Relaxed crystal structures

Li7Pt2Bi3 (P-3m1), relaxed in r2SCAN+D4:
{"group": "P-3m1", "cell": {"a": 4.627, "c": 11.247}, "sites": [["Bi", "1a", 0, 0, 0], ["Li", "1b", 0, 0, 0.5], ["Pt", "2c", 0, 0, 0.262], ["Bi", "2d", "1/3", "2/3", 0.6617], ["Li", "2d", "1/3", "2/3", 0.908], ["Li", "2d", "1/3", "2/3", 0.1676], ["Li", "2d", "1/3", "2/3", 0.3998]]}

La2PtAuBi2 (P-3m1), relaxed in r2SCAN+D4:
{"group": "P-3m1", "cell": {"a": 4.716, "c": 16.985}, "sites": [["La", "1a", 0, 0, 0], ["La", "1b", 0, 0, 0.5], ["La", "2c", 0, 0, 0.2408], ["Pt", "2d", "1/3", "2/3", 0.1505], ["Au", "2d", "1/3", "2/3", 0.3318], ["Bi", "2d", "1/3", "2/3", 0.8879], ["Bi", "2d", "1/3", "2/3", 0.6112]]}

La5Pt2Bi5 (P-3m1), relaxed in r2SCAN+D4:
{"group": "P-3m1", "cell": {"a": 4.699, "c": 19.767}, "sites": [["La", "1a", 0, 0, 0], ["Bi", "1b", 0, 0, 0.5], ["La", "2c", 0, 0, 0.2091], ["Pt", "2d", "1/3", "2/3", 0.1177], ["Bi", "2d", "1/3", "2/3", 0.3062], ["Bi", "2d", "1/3", "2/3", 0.9008], ["La", "2d", "1/3", "2/3", 0.5967]]}

La5Pt2Bi3Sb2 (P-3m1), relaxed in r2SCAN+D4:
{"group": "P-3m1", "cell": {"a": 4.619, "c": 19.954}, "sites": [["La", "1a", 0, 0, 0], ["Bi", "1b", 0, 0, 0.5], ["La", "2c", 0, 0, 0.207], ["Pt", "2d", "1/3", "2/3", 0.1016], ["Bi", "2d", "1/3", "2/3", 0.3048], ["Sb", "2d", "1/3", "2/3", 0.8938], ["La", "2d", "1/3", "2/3", 0.5974]]}

La5Au2Bi3Sb2 (P-3m1), relaxed in r2SCAN+rVV10:
{"group": "P-3m1", "cell": {"a": 4.632, "c": 20.216}, "sites": [["La", "1a", 0, 0, 0], ["Bi", "1b", 0, 0, 0.5], ["La", "2c", 0, 0, 0.2165], ["Au", "2d", "1/3", "2/3", 0.0921], ["Bi", "2d", "1/3", "2/3", 0.3089], ["Sb", "2d", "1/3", "2/3", 0.8843], ["La", "2d", "1/3", "2/3", 0.5946]]}

La5Au2Bi3Sb2 (P-3m1), relaxed in r2SCAN+D4:
{"group": "P-3m1", "cell": {"a": 4.639, "c": 20.278}, "sites": [["La", "1a", 0, 0, 0], ["Bi", "1b", 0, 0, 0.5], ["La", "2c", 0, 0, 0.2166], ["Au", "2d", "1/3", "2/3", 0.0917], ["Bi", "2d", "1/3", "2/3", 0.3089], ["Sb", "2d", "1/3", "2/3", 0.8841], ["La", "2d", "1/3", "2/3", 0.5945]]}

La5Au2Bi3Sb2 (R3m), relaxed in r2SCAN+D4:
{"group": "R3m", "cell": {"a": 4.685, "c": 60.647}, "sites": [["La", "3a", 0, 0, 0], ["La", "3a", 0, 0, 0.0708], ["La", "3a", 0, 0, 0.8006], ["La", "3a", 0, 0, 0.5304], ["La", "3a", 0, 0, 0.2603], ["Au", "3a", 0, 0, 0.36], ["Au", "3a", 0, 0, 0.3117], ["Sb", "3a", 0, 0, 0.7066], ["Sb", "3a", 0, 0, 0.6274], ["Bi", "3a", 0, 0, 0.4358], ["Bi", "3a", 0, 0, 0.1658], ["Bi", "3a", 0, 0, 0.8959]]}

La5Au2Bi3Sb2 (I4/mmm), relaxed in r2SCAN+D4:
{"group": "I4/mmm", "cell": {"a": 4.742, "c": 34.185}, "sites": [["La", "2a", 0, 0, 0], ["Bi", "2b", 0, 0, 0.5], ["Bi", "4e", 0, 0, 0.0958], ["La", "4e", 0, 0, 0.4031], ["La", "4e", 0, 0, 0.1912], ["Sb", "4e", 0, 0, 0.3061], ["Au", "4d", 0, 0.5, 0.25]]}
